Relaxed point defects in Zr2ScNbN4 (I-4m2)

Each is one defect in a periodic cell, named by the atoms that it adds and removes. Nearby atoms may have rearranged, and its site needn't be the most stable one. Unless it was free, the lattice is the bulk crystal's, which may come from another functional.

One interstitial H atom (HN20Nb5Sc5Zr10), relaxed in r2SCAN with the lattice free:
41
Lattice="6.7787 -2.2539 4.5026 -4.497 9.0491 -9.0217 9.0423 4.5446 9.0176" pbc="T T T"
Nb -2.27 9.015 -6.771
N 0.034 6.779 -4.535
Sc 0.037 9.046 -4.507
Zr 2.306 4.529 -2.273
Zr 2.321 9.061 -2.284
N 0.1 4.644 -2.234
N 2.278 6.796 -2.235
N 2.318 11.322 -2.22
Sc 2.29 2.267 -0.023
N 4.499 2.319 -0.039
N 2.286 4.531 -0.037
Zr 4.541 4.542 -0.013
Sc 2.297 6.794 -0.005
N 4.556 6.8 0.017
Zr 4.579 9.061 -0.031
N 4.556 11.325 0.013
Zr 4.559 2.242 2.236
Zr 4.535 6.793 2.247
N 6.82 6.827 2.215
Nb 6.824 9.053 2.23
N 6.832 11.302 2.209
N 4.569 4.512 2.275
Nb 6.838 4.587 2.253
N 4.415 -0.06 2.352
N 9.153 6.737 4.374
N 6.796 0.011 4.493
N 4.548 2.266 4.458
Zr 6.803 2.274 4.502
N 6.807 4.537 4.531
Zr 6.832 6.798 4.507
Sc 9.075 9.054 4.503
H 8 7.844 5.672
N 9.076 -0.003 6.703
N 9.066 4.573 6.721
Nb 9.019 6.848 6.714
Nb 9.077 2.283 6.759
N 11.296 6.805 6.77
Sc 11.324 2.284 9.002
Zr 9.064 4.531 9.004
N 11.346 4.542 8.984
Zr 13.584 2.28 11.269
